Relaxed point defects in Ni2GeSi (P21/m)

Each is one defect in a periodic cell, named by the atoms that it adds and removes. Nearby atoms may have rearranged, and its site needn't be the most stable one. Unless it was free, the lattice is the bulk crystal's, which may come from another functional.

One interstitial Fe atom (FeGe16Ni32Si16), relaxed in r2SCAN with the lattice free:
65
Lattice="-5.2678 -6.6892 -5.7909 5.2676 -6.6881 5.7898 -5.2993 -6.6883 5.8004" pbc="T T T"
Ge -3.592 -7.5 -3.396
Ge -6.873 -9.181 -2.374
Ni -5.226 -10.847 -1.755
Ni -5.256 -7.425 -1.757
Ni -2.525 -10.851 -1.141
Ni -2.597 -7.422 -1.055
Ni -7.99 -10.821 -1.048
Ni -2.649 -4.159 -1.034
Si -4.2 -12.708 -0.526
Si -4.195 -8.957 -0.535
Si -9.572 -12.532 -0.443
Si -4.259 -5.815 -0.419
Si -6.398 -10.837 0.529
Ni -4.241 -10.83 0.494
Si -0.911 -10.808 0.457
Si -0.896 -7.516 0.467
Si -0.942 -4.158 0.486
Ni -2.501 -12.567 1.052
Ni -7.871 -12.529 1.05
Ni -2.522 -9.109 1.063
Ni -2.546 -5.816 1.071
Ni 0.033 -12.509 1.716
Fe 0.041 -9.177 1.719
Ni -5.289 -12.627 1.764
Ni -5.291 -9.041 1.772
Ni 0.024 -5.829 1.752
Ni 0.029 -2.481 1.755
Ge -3.595 -14.199 2.421
Ge 1.644 -10.816 2.393
Ge -3.589 -7.483 2.438
Ge 1.647 -7.522 2.387
Ge 1.689 -4.16 2.402
Ge -3.589 -10.846 2.597
Ge -6.88 -15.822 3.388
Ge -6.905 -12.476 3.375
Ge -1.638 -12.513 3.389
Ge -6.897 -9.199 3.39
Ge -1.596 -9.185 3.363
Ge -1.618 -5.81 3.43
Ni -5.262 -17.541 4.071
Ni -5.255 -14.16 4.075
Ni 0.028 -10.868 4.096
Ni -5.251 -7.525 4.091
Ni 0.005 -7.548 4.053
Ni -5.276 -10.838 4.155
Ni -2.703 -14.199 4.746
Ni 2.648 -7.572 4.738
Ni -2.663 -10.832 4.787
Ni -2.683 -7.526 4.752
Si -4.359 -15.848 5.397
Si -4.299 -12.517 5.393
Si -4.301 -9.169 5.406
Si 0.998 -9.2 5.358
Si -0.973 -14.177 6.203
Si -0.967 -7.51 6.217
Si 4.343 -7.514 6.245
Si -0.942 -10.851 6.257
Ni -2.596 -15.833 6.837
Ni -2.568 -12.524 6.846
Ni -2.561 -9.175 6.85
Ni 2.714 -9.19 6.855
Ni 0.018 -12.544 7.51
Ni 0.019 -9.158 7.506
Ge 1.639 -10.847 8.199
Ge -1.627 -12.569 9.171
